Relaxed crystal structures

Gd16VSi7O40 (P1), relaxed in r2SCAN:
{"group": "P1", "cell": {"a": 9.166, "b": 9.755, "c": 9.772, "alpha": 92.23, "beta": 101.57, "gamma": 101.67}, "sites": [["Gd", "1a", 0.0258, 0.1792, 0.0546], ["Gd", "1a", 0.0339, 0.6797, 0.5563], ["Gd", "1a", 0.0335, 0.5571, 0.1825], ["Gd", "1a", 0.0301, 0.0536, 0.6809], ["Gd", "1a", 0.9811, 0.8221, 0.9481], ["Gd", "1a", 0.9773, 0.3203, 0.4456], ["Gd", "1a", 0.9781, 0.4463, 0.8222], ["Gd", "1a", 0.9798, 0.9449, 0.3218], ["Gd", "1a", 0.3897, 0.1164, 0.964], ["Gd", "1a", 0.3934, 0.6145, 0.471], ["Gd", "1a", 0.3821, 0.4679, 0.1022], ["Gd", "1a", 0.3912, 0.9669, 0.6163], ["Gd", "1a", 0.6207, 0.8868, 0.038], ["Gd", "1a", 0.6269, 0.3948, 0.5357], ["Gd", "1a", 0.6271, 0.5344, 0.8978], ["Gd", "1a", 0.6251, 0.0319, 0.3919], ["V", "1a", 0.3067, 0.2265, 0.3154], ["Si", "1a", 0.3013, 0.312, 0.7174], ["Si", "1a", 0.3061, 0.8124, 0.2288], ["Si", "1a", 0.3047, 0.7263, 0.8161], ["Si", "1a", 0.7118, 0.6891, 0.2843], ["Si", "1a", 0.707, 0.1898, 0.7757], ["Si", "1a", 0.7062, 0.7732, 0.6943], ["Si", "1a", 0.7047, 0.2749, 0.1886], ["O", "1a", 0.1244, 0.8155, 0.1802], ["O", "1a", 0.1182, 0.313, 0.6778], ["O", "1a", 0.1228, 0.6769, 0.8183], ["O", "1a", 0.1045, 0.1753, 0.3082], ["O", "1a", 0.8887, 0.1878, 0.8252], ["O", "1a", 0.8948, 0.6868, 0.3222], ["O", "1a", 0.8858, 0.3281, 0.1856], ["O", "1a", 0.8878, 0.818, 0.6883], ["O", "1a", 0.1241, 0.5319, 0.4149], ["O", "1a", 0.1193, 0.0334, 0.9134], ["O", "1a", 0.1215, 0.9132, 0.5362], ["O", "1a", 0.1187, 0.4161, 0.0326], ["O", "1a", 0.8906, 0.4685, 0.5884], ["O", "1a", 0.8892, 0.9646, 0.0883], ["O", "1a", 0.8889, 0.0861, 0.4694], ["O", "1a", 0.8895, 0.5877, 0.9705], ["O", "1a", 0.2902, 0.2191, 0.1277], ["O", "1a", 0.3012, 0.7112, 0.6466], ["O", "1a", 0.3036, 0.6427, 0.2139], ["O", "1a", 0.298, 0.1417, 0.713], ["O", "1a", 0.7133, 0.7905, 0.8645], ["O", "1a", 0.708, 0.288, 0.3585], ["O", "1a", 0.7092, 0.3596, 0.7899], ["O", "1a", 0.7144, 0.8591, 0.29], ["O", "1a", 0.4004, 0.4049, 0.3421], ["O", "1a", 0.3715, 0.894, 0.8528], ["O", "1a", 0.3734, 0.8468, 0.3966], ["O", "1a", 0.378, 0.3572, 0.8821], ["O", "1a", 0.6318, 0.6053, 0.6648], ["O", "1a", 0.642, 0.1067, 0.1527], ["O", "1a", 0.6445, 0.1533, 0.6085], ["O", "1a", 0.6338, 0.6442, 0.1197], ["O", "1a", 0.4123, 0.6427, 0.9143], ["O", "1a", 0.4089, 0.1278, 0.4238], ["O", "1a", 0.3939, 0.3981, 0.6148], ["O", "1a", 0.4115, 0.9109, 0.1439], ["O", "1a", 0.5942, 0.3556, 0.0899], ["O", "1a", 0.6025, 0.8613, 0.5981], ["O", "1a", 0.6252, 0.6077, 0.3925], ["O", "1a", 0.6001, 0.0931, 0.8608]]}

Gd15TiSi8O40 (P1), relaxed in r2SCAN:
{"group": "P1", "cell": {"a": 9.162, "b": 9.663, "c": 9.753, "alpha": 92.02, "beta": 102.07, "gamma": 102.22}, "sites": [["Ti", "1a", 0.0372, 0.1693, 0.0242], ["Gd", "1a", 0.0244, 0.6792, 0.551], ["Gd", "1a", 0.0217, 0.5483, 0.1792], ["Gd", "1a", 0.0274, 0.0553, 0.6725], ["Gd", "1a", 0.9821, 0.8238, 0.9444], ["Gd", "1a", 0.9711, 0.3204, 0.445], ["Gd", "1a", 0.972, 0.4409, 0.8213], ["Gd", "1a", 0.979, 0.9563, 0.3142], ["Gd", "1a", 0.3863, 0.1176, 0.9712], ["Gd", "1a", 0.3859, 0.6118, 0.469], ["Gd", "1a", 0.3789, 0.4615, 0.1128], ["Gd", "1a", 0.3824, 0.9701, 0.6079], ["Gd", "1a", 0.6099, 0.8885, 0.0263], ["Gd", "1a", 0.6142, 0.3834, 0.535], ["Gd", "1a", 0.6164, 0.5331, 0.8876], ["Gd", "1a", 0.6154, 0.027, 0.3884], ["Si", "1a", 0.2923, 0.2233, 0.3174], ["Si", "1a", 0.2968, 0.3151, 0.7231], ["Si", "1a", 0.2953, 0.8091, 0.2207], ["Si", "1a", 0.2976, 0.7287, 0.8102], ["Si", "1a", 0.7042, 0.688, 0.2726], ["Si", "1a", 0.7032, 0.1827, 0.7802], ["Si", "1a", 0.7056, 0.7757, 0.6898], ["Si", "1a", 0.6973, 0.2706, 0.1929], ["O", "1a", 0.114, 0.8156, 0.1773], ["O", "1a", 0.1142, 0.3159, 0.679], ["O", "1a", 0.117, 0.676, 0.8165], ["O", "1a", 0.1229, 0.1868, 0.3509], ["O", "1a", 0.8856, 0.1795, 0.8235], ["O", "1a", 0.8858, 0.684, 0.3189], ["O", "1a", 0.877, 0.3307, 0.1945], ["O", "1a", 0.8874, 0.8228, 0.6847], ["O", "1a", 0.1178, 0.5344, 0.4139], ["O", "1a", 0.1196, 0.0424, 0.9085], ["O", "1a", 0.1158, 0.9151, 0.5273], ["O", "1a", 0.1061, 0.3859, 0.0304], ["O", "1a", 0.8811, 0.4662, 0.5882], ["O", "1a", 0.9133, 1.0008, 0.0785], ["O", "1a", 0.8775, 0.0825, 0.466], ["O", "1a", 0.8865, 0.5876, 0.9665], ["O", "1a", 0.27, 0.1971, 0.1451], ["O", "1a", 0.2929, 0.7139, 0.6406], ["O", "1a", 0.2875, 0.6369, 0.2037], ["O", "1a", 0.2977, 0.1453, 0.7112], ["O", "1a", 0.7151, 0.7943, 0.8613], ["O", "1a", 0.6984, 0.2821, 0.362], ["O", "1a", 0.705, 0.3539, 0.7936], ["O", "1a", 0.7111, 0.8605, 0.274], ["O", "1a", 0.3747, 0.3922, 0.3453], ["O", "1a", 0.3605, 0.8988, 0.8456], ["O", "1a", 0.3695, 0.8453, 0.3881], ["O", "1a", 0.3671, 0.3554, 0.8908], ["O", "1a", 0.636, 0.6061, 0.6572], ["O", "1a", 0.6342, 0.1009, 0.1552], ["O", "1a", 0.6309, 0.1467, 0.6121], ["O", "1a", 0.6308, 0.6408, 0.1069], ["O", "1a", 0.4111, 0.6488, 0.9072], ["O", "1a", 0.403, 0.1349, 0.4086], ["O", "1a", 0.3996, 0.4118, 0.6338], ["O", "1a", 0.3979, 0.9036, 0.1297], ["O", "1a", 0.5796, 0.3463, 0.0945], ["O", "1a", 0.5969, 0.8595, 0.5922], ["O", "1a", 0.6012, 0.6019, 0.3684], ["O", "1a", 0.6, 0.0872, 0.8699]]}

Gd16NbSi7O40 (P1), relaxed in r2SCAN:
{"group": "P1", "cell": {"a": 9.192, "b": 9.827, "c": 9.714, "alpha": 92.7, "beta": 101.46, "gamma": 101.5}, "sites": [["Gd", "1a", 0.0258, 0.1792, 0.0546], ["Gd", "1a", 0.0374, 0.6811, 0.5544], ["Gd", "1a", 0.0353, 0.5595, 0.1809], ["Gd", "1a", 0.0241, 0.0512, 0.68], ["Gd", "1a", 0.9813, 0.8217, 0.9467], ["Gd", "1a", 0.9745, 0.3179, 0.4397], ["Gd", "1a", 0.9793, 0.4452, 0.8201], ["Gd", "1a", 0.9809, 0.9483, 0.3197], ["Gd", "1a", 0.3862, 0.115, 0.9684], ["Gd", "1a", 0.3979, 0.623, 0.4647], ["Gd", "1a", 0.3765, 0.4666, 0.0914], ["Gd", "1a", 0.3917, 0.9656, 0.6187], ["Gd", "1a", 0.6211, 0.8859, 0.0381], ["Gd", "1a", 0.6406, 0.4101, 0.5351], ["Gd", "1a", 0.6322, 0.5352, 0.9044], ["Gd", "1a", 0.6235, 0.0332, 0.3877], ["Nb", "1a", 0.3103, 0.246, 0.3453], ["Si", "1a", 0.298, 0.3026, 0.7028], ["Si", "1a", 0.3067, 0.8136, 0.2261], ["Si", "1a", 0.3073, 0.7274, 0.8175], ["Si", "1a", 0.7188, 0.6921, 0.2892], ["Si", "1a", 0.7023, 0.1932, 0.7692], ["Si", "1a", 0.7015, 0.7692, 0.6946], ["Si", "1a", 0.7004, 0.2758, 0.1827], ["O", "1a", 0.1266, 0.8188, 0.1786], ["O", "1a", 0.117, 0.3092, 0.6705], ["O", "1a", 0.1264, 0.6756, 0.8193], ["O", "1a", 0.0849, 0.1788, 0.3012], ["O", "1a", 0.8831, 0.1877, 0.8192], ["O", "1a", 0.9015, 0.6911, 0.3189], ["O", "1a", 0.8792, 0.3359, 0.1799], ["O", "1a", 0.8825, 0.809, 0.6863], ["O", "1a", 0.1278, 0.5297, 0.4117], ["O", "1a", 0.1162, 0.032, 0.9128], ["O", "1a", 0.1192, 0.9124, 0.5362], ["O", "1a", 0.1168, 0.4148, 0.0285], ["O", "1a", 0.895, 0.4722, 0.5868], ["O", "1a", 0.8883, 0.9633, 0.0859], ["O", "1a", 0.8842, 0.0862, 0.4695], ["O", "1a", 0.8922, 0.5883, 0.9687], ["O", "1a", 0.2864, 0.224, 0.131], ["O", "1a", 0.3035, 0.7106, 0.6467], ["O", "1a", 0.303, 0.6453, 0.2044], ["O", "1a", 0.2913, 0.1354, 0.7168], ["O", "1a", 0.7146, 0.7875, 0.8667], ["O", "1a", 0.7019, 0.2898, 0.3537], ["O", "1a", 0.7104, 0.3637, 0.7849], ["O", "1a", 0.7164, 0.8599, 0.2872], ["O", "1a", 0.4207, 0.429, 0.3298], ["O", "1a", 0.3713, 0.8947, 0.8544], ["O", "1a", 0.3743, 0.8394, 0.3959], ["O", "1a", 0.386, 0.3724, 0.8584], ["O", "1a", 0.6127, 0.6032, 0.6679], ["O", "1a", 0.6448, 0.1074, 0.1491], ["O", "1a", 0.6361, 0.1582, 0.6007], ["O", "1a", 0.6332, 0.6356, 0.1281], ["O", "1a", 0.4193, 0.6511, 0.9192], ["O", "1a", 0.3914, 0.1005, 0.4098], ["O", "1a", 0.3754, 0.356, 0.5723], ["O", "1a", 0.4151, 0.9153, 0.1469], ["O", "1a", 0.5843, 0.3474, 0.0792], ["O", "1a", 0.602, 0.8621, 0.6021], ["O", "1a", 0.6498, 0.6241, 0.4139], ["O", "1a", 0.5928, 0.0977, 0.8524]]}

Gd16MnSi7O40 (P1), relaxed in r2SCAN:
{"group": "P1", "cell": {"a": 9.124, "b": 9.793, "c": 9.793, "alpha": 92.72, "beta": 101.73, "gamma": 101.72}, "sites": [["Gd", "1a", 0.0258, 0.1792, 0.0546], ["Gd", "1a", 0.0332, 0.6795, 0.5574], ["Gd", "1a", 0.03, 0.5547, 0.1818], ["Gd", "1a", 0.0254, 0.0526, 0.6805], ["Gd", "1a", 0.982, 0.8221, 0.9491], ["Gd", "1a", 0.9764, 0.3188, 0.4448], ["Gd", "1a", 0.9782, 0.446, 0.8213], ["Gd", "1a", 0.985, 0.9453, 0.323], ["Gd", "1a", 0.3901, 0.1208, 0.9601], ["Gd", "1a", 0.3881, 0.6085, 0.4717], ["Gd", "1a", 0.3816, 0.4662, 0.1026], ["Gd", "1a", 0.3901, 0.9659, 0.6184], ["Gd", "1a", 0.6187, 0.8825, 0.0408], ["Gd", "1a", 0.6275, 0.3972, 0.5336], ["Gd", "1a", 0.6254, 0.5355, 0.8953], ["Gd", "1a", 0.6214, 0.0288, 0.3895], ["Mn", "1a", 0.3109, 0.2204, 0.3121], ["Si", "1a", 0.2993, 0.3116, 0.7153], ["Si", "1a", 0.3059, 0.8071, 0.2344], ["Si", "1a", 0.3046, 0.7267, 0.8184], ["Si", "1a", 0.7115, 0.688, 0.284], ["Si", "1a", 0.7034, 0.1924, 0.7686], ["Si", "1a", 0.7057, 0.7757, 0.6946], ["Si", "1a", 0.7025, 0.2729, 0.1861], ["O", "1a", 0.1249, 0.8137, 0.1812], ["O", "1a", 0.1159, 0.3144, 0.6772], ["O", "1a", 0.1219, 0.676, 0.8187], ["O", "1a", 0.111, 0.176, 0.3096], ["O", "1a", 0.8846, 0.1872, 0.8222], ["O", "1a", 0.8946, 0.6842, 0.3237], ["O", "1a", 0.8857, 0.3247, 0.187], ["O", "1a", 0.8885, 0.8161, 0.69], ["O", "1a", 0.1227, 0.53, 0.4155], ["O", "1a", 0.1172, 0.0333, 0.9122], ["O", "1a", 0.1184, 0.9107, 0.5388], ["O", "1a", 0.1157, 0.4148, 0.0309], ["O", "1a", 0.8888, 0.4682, 0.5862], ["O", "1a", 0.89, 0.9646, 0.0903], ["O", "1a", 0.8887, 0.0864, 0.4664], ["O", "1a", 0.8888, 0.5878, 0.9701], ["O", "1a", 0.2904, 0.2229, 0.1237], ["O", "1a", 0.3029, 0.7124, 0.6495], ["O", "1a", 0.2998, 0.6377, 0.2148], ["O", "1a", 0.2929, 0.1416, 0.7111], ["O", "1a", 0.7124, 0.7906, 0.8647], ["O", "1a", 0.702, 0.2837, 0.3549], ["O", "1a", 0.7084, 0.3622, 0.7861], ["O", "1a", 0.7172, 0.8577, 0.2928], ["O", "1a", 0.3959, 0.3981, 0.3372], ["O", "1a", 0.3716, 0.8936, 0.8607], ["O", "1a", 0.3695, 0.8368, 0.4029], ["O", "1a", 0.3784, 0.3583, 0.8798], ["O", "1a", 0.6274, 0.6087, 0.6608], ["O", "1a", 0.6366, 0.106, 0.1438], ["O", "1a", 0.6416, 0.1595, 0.6004], ["O", "1a", 0.635, 0.6448, 0.1185], ["O", "1a", 0.4125, 0.6432, 0.9156], ["O", "1a", 0.389, 0.1093, 0.4214], ["O", "1a", 0.3927, 0.3966, 0.6134], ["O", "1a", 0.4193, 0.9063, 0.1582], ["O", "1a", 0.5958, 0.3567, 0.0878], ["O", "1a", 0.6091, 0.8703, 0.6012], ["O", "1a", 0.6187, 0.6032, 0.386], ["O", "1a", 0.5906, 0.0958, 0.8474]]}

Gd16CoSi7O40 (P1), relaxed in r2SCAN:
{"group": "P1", "cell": {"a": 9.161, "b": 9.775, "c": 9.771, "alpha": 92.28, "beta": 101.83, "gamma": 101.83}, "sites": [["Gd", "1a", 0.0258, 0.1792, 0.0546], ["Gd", "1a", 0.0315, 0.6799, 0.5564], ["Gd", "1a", 0.0307, 0.5561, 0.1822], ["Gd", "1a", 0.0284, 0.0539, 0.6808], ["Gd", "1a", 0.9793, 0.8217, 0.9482], ["Gd", "1a", 0.9742, 0.3207, 0.4461], ["Gd", "1a", 0.9763, 0.4464, 0.8224], ["Gd", "1a", 0.979, 0.9459, 0.3224], ["Gd", "1a", 0.3894, 0.1164, 0.9641], ["Gd", "1a", 0.3904, 0.615, 0.472], ["Gd", "1a", 0.3826, 0.4668, 0.1074], ["Gd", "1a", 0.3898, 0.9665, 0.6174], ["Gd", "1a", 0.6189, 0.8858, 0.0371], ["Gd", "1a", 0.6226, 0.3941, 0.5339], ["Gd", "1a", 0.6217, 0.5336, 0.8931], ["Gd", "1a", 0.6221, 0.0304, 0.3897], ["Co", "1a", 0.3002, 0.2232, 0.3146], ["Si", "1a", 0.2999, 0.3124, 0.7206], ["Si", "1a", 0.304, 0.8113, 0.2297], ["Si", "1a", 0.3023, 0.7258, 0.8167], ["Si", "1a", 0.7095, 0.6882, 0.2807], ["Si", "1a", 0.7043, 0.1899, 0.7734], ["Si", "1a", 0.7056, 0.7749, 0.6929], ["Si", "1a", 0.7026, 0.2747, 0.1881], ["O", "1a", 0.1225, 0.8153, 0.1799], ["O", "1a", 0.1169, 0.3138, 0.6776], ["O", "1a", 0.1201, 0.6769, 0.8179], ["O", "1a", 0.0988, 0.1789, 0.3101], ["O", "1a", 0.8861, 0.1871, 0.8236], ["O", "1a", 0.8923, 0.686, 0.3225], ["O", "1a", 0.8839, 0.3284, 0.1861], ["O", "1a", 0.8875, 0.8198, 0.6885], ["O", "1a", 0.1213, 0.5326, 0.4161], ["O", "1a", 0.118, 0.0336, 0.9135], ["O", "1a", 0.1196, 0.9132, 0.5365], ["O", "1a", 0.1176, 0.4146, 0.0336], ["O", "1a", 0.8872, 0.4686, 0.588], ["O", "1a", 0.8881, 0.965, 0.0883], ["O", "1a", 0.8861, 0.0857, 0.4693], ["O", "1a", 0.8872, 0.5872, 0.9693], ["O", "1a", 0.2926, 0.2163, 0.1286], ["O", "1a", 0.2997, 0.7126, 0.6473], ["O", "1a", 0.3001, 0.6417, 0.2139], ["O", "1a", 0.2965, 0.1424, 0.7119], ["O", "1a", 0.7105, 0.7899, 0.8627], ["O", "1a", 0.7043, 0.2862, 0.3577], ["O", "1a", 0.7076, 0.3594, 0.7893], ["O", "1a", 0.7131, 0.858, 0.2899], ["O", "1a", 0.3887, 0.4037, 0.3498], ["O", "1a", 0.3704, 0.893, 0.8556], ["O", "1a", 0.37, 0.8446, 0.3981], ["O", "1a", 0.3733, 0.3543, 0.8868], ["O", "1a", 0.6324, 0.6075, 0.6593], ["O", "1a", 0.6394, 0.1069, 0.1493], ["O", "1a", 0.639, 0.1547, 0.6056], ["O", "1a", 0.6343, 0.6462, 0.1148], ["O", "1a", 0.4086, 0.6402, 0.9134], ["O", "1a", 0.4028, 0.1204, 0.4167], ["O", "1a", 0.3993, 0.4032, 0.6262], ["O", "1a", 0.4127, 0.9092, 0.1475], ["O", "1a", 0.5933, 0.3572, 0.0908], ["O", "1a", 0.6026, 0.8635, 0.5968], ["O", "1a", 0.6153, 0.6011, 0.3807], ["O", "1a", 0.5965, 0.0921, 0.8567]]}

Gd15CuSi8O40 (P1), relaxed in r2SCAN:
{"group": "P1", "cell": {"a": 9.174, "b": 9.651, "c": 9.743, "alpha": 91.73, "beta": 102.2, "gamma": 102.28}, "sites": [["Cu", "1a", 0.0464, 0.1727, 0.0181], ["Gd", "1a", 0.0251, 0.6795, 0.5515], ["Gd", "1a", 0.0221, 0.5502, 0.1806], ["Gd", "1a", 0.0266, 0.0551, 0.6697], ["Gd", "1a", 0.9809, 0.8247, 0.9453], ["Gd", "1a", 0.9685, 0.3215, 0.4448], ["Gd", "1a", 0.9715, 0.438, 0.8222], ["Gd", "1a", 0.9801, 0.9592, 0.3105], ["Gd", "1a", 0.3871, 0.1193, 0.9711], ["Gd", "1a", 0.3859, 0.6111, 0.4691], ["Gd", "1a", 0.3777, 0.4627, 0.1107], ["Gd", "1a", 0.3814, 0.9701, 0.6071], ["Gd", "1a", 0.6102, 0.8891, 0.0253], ["Gd", "1a", 0.614, 0.3834, 0.5356], ["Gd", "1a", 0.618, 0.5333, 0.8882], ["Gd", "1a", 0.6148, 0.0252, 0.3877], ["Si", "1a", 0.2886, 0.2231, 0.3166], ["Si", "1a", 0.2958, 0.3156, 0.7213], ["Si", "1a", 0.2962, 0.8098, 0.2207], ["Si", "1a", 0.2968, 0.7288, 0.8107], ["Si", "1a", 0.7057, 0.6876, 0.2729], ["Si", "1a", 0.7036, 0.18, 0.7812], ["Si", "1a", 0.7059, 0.7755, 0.6897], ["Si", "1a", 0.6944, 0.2712, 0.195], ["O", "1a", 0.1151, 0.8157, 0.1774], ["O", "1a", 0.1133, 0.3158, 0.6783], ["O", "1a", 0.1168, 0.6722, 0.8158], ["O", "1a", 0.1218, 0.19, 0.354], ["O", "1a", 0.8862, 0.176, 0.8224], ["O", "1a", 0.8873, 0.6845, 0.3191], ["O", "1a", 0.8718, 0.341, 0.1995], ["O", "1a", 0.8878, 0.8226, 0.6851], ["O", "1a", 0.1191, 0.5351, 0.4154], ["O", "1a", 0.1212, 0.0423, 0.9075], ["O", "1a", 0.1158, 0.9154, 0.526], ["O", "1a", 0.1063, 0.3832, 0.0317], ["O", "1a", 0.8796, 0.466, 0.5885], ["O", "1a", 0.9187, 0.0009, 0.0758], ["O", "1a", 0.8764, 0.0822, 0.4651], ["O", "1a", 0.8867, 0.587, 0.9663], ["O", "1a", 0.2622, 0.1936, 0.1427], ["O", "1a", 0.2947, 0.7148, 0.6415], ["O", "1a", 0.2883, 0.6376, 0.2025], ["O", "1a", 0.2978, 0.1459, 0.7109], ["O", "1a", 0.7145, 0.7935, 0.8612], ["O", "1a", 0.6936, 0.2788, 0.3637], ["O", "1a", 0.705, 0.3513, 0.7964], ["O", "1a", 0.7124, 0.8604, 0.2714], ["O", "1a", 0.3747, 0.3913, 0.3417], ["O", "1a", 0.3537, 0.8997, 0.8455], ["O", "1a", 0.3697, 0.8441, 0.3885], ["O", "1a", 0.3671, 0.3576, 0.8887], ["O", "1a", 0.6359, 0.6057, 0.6581], ["O", "1a", 0.639, 0.1012, 0.1554], ["O", "1a", 0.6302, 0.1466, 0.6125], ["O", "1a", 0.6322, 0.638, 0.1077], ["O", "1a", 0.4131, 0.6522, 0.9095], ["O", "1a", 0.3989, 0.1324, 0.4058], ["O", "1a", 0.3978, 0.4116, 0.6304], ["O", "1a", 0.4002, 0.9065, 0.1317], ["O", "1a", 0.5719, 0.3416, 0.0955], ["O", "1a", 0.598, 0.8601, 0.5917], ["O", "1a", 0.6032, 0.603, 0.3704], ["O", "1a", 0.5985, 0.0833, 0.8691]]}

Gd16Si7O36(AsO4) (P1), relaxed in r2SCAN:
{"group": "P1", "cell": {"a": 9.137, "b": 9.764, "c": 9.836, "alpha": 92.87, "beta": 101.88, "gamma": 101.68}, "sites": [["Gd", "1a", 0.0258, 0.1792, 0.0546], ["Gd", "1a", 0.0285, 0.6783, 0.5548], ["Gd", "1a", 0.0265, 0.5528, 0.1776], ["Gd", "1a", 0.016, 0.0537, 0.6751], ["Gd", "1a", 0.9765, 0.8217, 0.9435], ["Gd", "1a", 0.9668, 0.3187, 0.4435], ["Gd", "1a", 0.9749, 0.4475, 0.8196], ["Gd", "1a", 0.9809, 0.9378, 0.3171], ["Gd", "1a", 0.3877, 0.1219, 0.9493], ["Gd", "1a", 0.3798, 0.6004, 0.469], ["Gd", "1a", 0.3836, 0.4666, 0.1049], ["Gd", "1a", 0.3791, 0.9634, 0.6173], ["Gd", "1a", 0.614, 0.8771, 0.0393], ["Gd", "1a", 0.6211, 0.3894, 0.5268], ["Gd", "1a", 0.6177, 0.5345, 0.8858], ["Gd", "1a", 0.6262, 0.0268, 0.3958], ["As", "1a", 0.3217, 0.1983, 0.3065], ["Si", "1a", 0.2909, 0.3141, 0.7142], ["Si", "1a", 0.3036, 0.8065, 0.2325], ["Si", "1a", 0.301, 0.726, 0.8151], ["Si", "1a", 0.7054, 0.6833, 0.2774], ["Si", "1a", 0.7089, 0.1969, 0.7602], ["Si", "1a", 0.7001, 0.7781, 0.6874], ["Si", "1a", 0.7007, 0.2705, 0.1753], ["O", "1a", 0.1222, 0.8101, 0.1743], ["O", "1a", 0.1072, 0.317, 0.676], ["O", "1a", 0.1182, 0.6773, 0.8146], ["O", "1a", 0.1266, 0.1694, 0.3108], ["O", "1a", 0.8834, 0.1939, 0.8404], ["O", "1a", 0.8883, 0.6795, 0.3209], ["O", "1a", 0.8866, 0.32, 0.1845], ["O", "1a", 0.8833, 0.8173, 0.6849], ["O", "1a", 0.117, 0.5275, 0.4123], ["O", "1a", 0.1118, 0.0313, 0.9055], ["O", "1a", 0.1128, 0.9102, 0.5368], ["O", "1a", 0.1162, 0.4178, 0.0297], ["O", "1a", 0.8835, 0.471, 0.5808], ["O", "1a", 0.8873, 0.9623, 0.0878], ["O", "1a", 0.8935, 0.0826, 0.4515], ["O", "1a", 0.8836, 0.5867, 0.9655], ["O", "1a", 0.2907, 0.2235, 0.1138], ["O", "1a", 0.2995, 0.7112, 0.6467], ["O", "1a", 0.2986, 0.6362, 0.2193], ["O", "1a", 0.2797, 0.1428, 0.7053], ["O", "1a", 0.7048, 0.7914, 0.8566], ["O", "1a", 0.6961, 0.277, 0.3425], ["O", "1a", 0.7021, 0.3646, 0.7763], ["O", "1a", 0.7126, 0.8538, 0.2907], ["O", "1a", 0.3861, 0.3794, 0.3406], ["O", "1a", 0.3708, 0.8933, 0.8574], ["O", "1a", 0.3615, 0.846, 0.3999], ["O", "1a", 0.372, 0.3573, 0.8788], ["O", "1a", 0.6215, 0.6117, 0.6482], ["O", "1a", 0.6312, 0.1065, 0.1184], ["O", "1a", 0.7074, 0.1753, 0.5961], ["O", "1a", 0.634, 0.6458, 0.1107], ["O", "1a", 0.4075, 0.6424, 0.9134], ["O", "1a", 0.4301, 0.1493, 0.4658], ["O", "1a", 0.3874, 0.4064, 0.6196], ["O", "1a", 0.419, 0.9029, 0.1567], ["O", "1a", 0.5995, 0.3618, 0.0811], ["O", "1a", 0.6084, 0.8777, 0.5944], ["O", "1a", 0.6028, 0.5921, 0.3677], ["O", "1a", 0.5728, 0.099, 0.8109]]}

Gd16Si7O36(AsO4) (P1), relaxed in r2SCAN:
{"group": "P1", "cell": {"a": 9.72, "b": 9.759, "c": 9.736, "alpha": 92.27, "beta": 73.02, "gamma": 72.74}, "sites": [["Gd", "1a", 0.0258, 0.1663, 0.0417], ["Gd", "1a", 0.0365, 0.6607, 0.5372], ["Gd", "1a", 0.0339, 0.54, 0.1649], ["Gd", "1a", 0.036, 0.0386, 0.6639], ["Gd", "1a", 0.9827, 0.8299, 0.9542], ["Gd", "1a", 0.9808, 0.331, 0.4564], ["Gd", "1a", 0.9827, 0.4569, 0.8293], ["Gd", "1a", 0.9768, 0.9512, 0.3337], ["Gd", "1a", 0.3894, 0.9203, 0.7773], ["Gd", "1a", 0.4018, 0.4206, 0.2701], ["Gd", "1a", 0.3846, 0.2789, 0.9085], ["Gd", "1a", 0.3908, 0.7714, 0.4197], ["Gd", "1a", 0.6235, 0.5799, 0.7245], ["Gd", "1a", 0.6327, 0.0798, 0.2207], ["Gd", "1a", 0.6302, 0.2181, 0.5841], ["Gd", "1a", 0.6263, 0.7241, 0.0762], ["As", "1a", 0.2991, 0.0964, 0.1825], ["Si", "1a", 0.3068, 0.1594, 0.5661], ["Si", "1a", 0.3062, 0.6615, 0.0732], ["Si", "1a", 0.3065, 0.5737, 0.6612], ["Si", "1a", 0.7145, 0.338, 0.9263], ["Si", "1a", 0.7064, 0.8321, 0.4243], ["Si", "1a", 0.7075, 0.4203, 0.3419], ["Si", "1a", 0.7089, 0.9225, 0.8344], ["O", "1a", 0.1234, 0.7523, 0.1194], ["O", "1a", 0.1252, 0.254, 0.6137], ["O", "1a", 0.125, 0.617, 0.7549], ["O", "1a", 0.091, 0.1165, 0.2541], ["O", "1a", 0.8881, 0.7363, 0.3795], ["O", "1a", 0.8968, 0.2437, 0.8679], ["O", "1a", 0.8905, 0.8781, 0.74], ["O", "1a", 0.8862, 0.3846, 0.2442], ["O", "1a", 0.1281, 0.4678, 0.3496], ["O", "1a", 0.1244, 0.9742, 0.8553], ["O", "1a", 0.124, 0.8509, 0.4721], ["O", "1a", 0.1205, 0.3558, 0.974], ["O", "1a", 0.8927, 0.5241, 0.6412], ["O", "1a", 0.8917, 0.0171, 0.1408], ["O", "1a", 0.8892, 0.1418, 0.5295], ["O", "1a", 0.8914, 0.6438, 0.0227], ["O", "1a", 0.2933, 0.0761, 0.0009], ["O", "1a", 0.3016, 0.5605, 0.4934], ["O", "1a", 0.3061, 0.4922, 0.0608], ["O", "1a", 0.3019, 0.9915, 0.5614], ["O", "1a", 0.7154, 0.4331, 0.5091], ["O", "1a", 0.7149, 0.9328, 0.002], ["O", "1a", 0.7118, -0.0003, 0.4361], ["O", "1a", 0.7169, 0.5069, 0.9286], ["O", "1a", 0.426, 0.2031, 0.1283], ["O", "1a", 0.3728, 0.708, 0.6641], ["O", "1a", 0.3781, 0.6634, 0.2045], ["O", "1a", 0.3773, 0.1639, 0.6982], ["O", "1a", 0.6427, 0.2838, 0.3474], ["O", "1a", 0.6386, 0.7902, 0.8347], ["O", "1a", 0.6368, 0.8297, 0.2914], ["O", "1a", 0.6306, 0.3322, 0.8053], ["O", "1a", 0.412, 0.4338, 0.7044], ["O", "1a", 0.4078, 0.9307, 0.2026], ["O", "1a", 0.4052, 0.1995, 0.4203], ["O", "1a", 0.4071, 0.7077, 0.933], ["O", "1a", 0.602, 0.0604, 0.7896], ["O", "1a", 0.5952, 0.5571, 0.3018], ["O", "1a", 0.6375, 0.3016, 0.082], ["O", "1a", 0.6024, 0.7905, 0.5657]]}
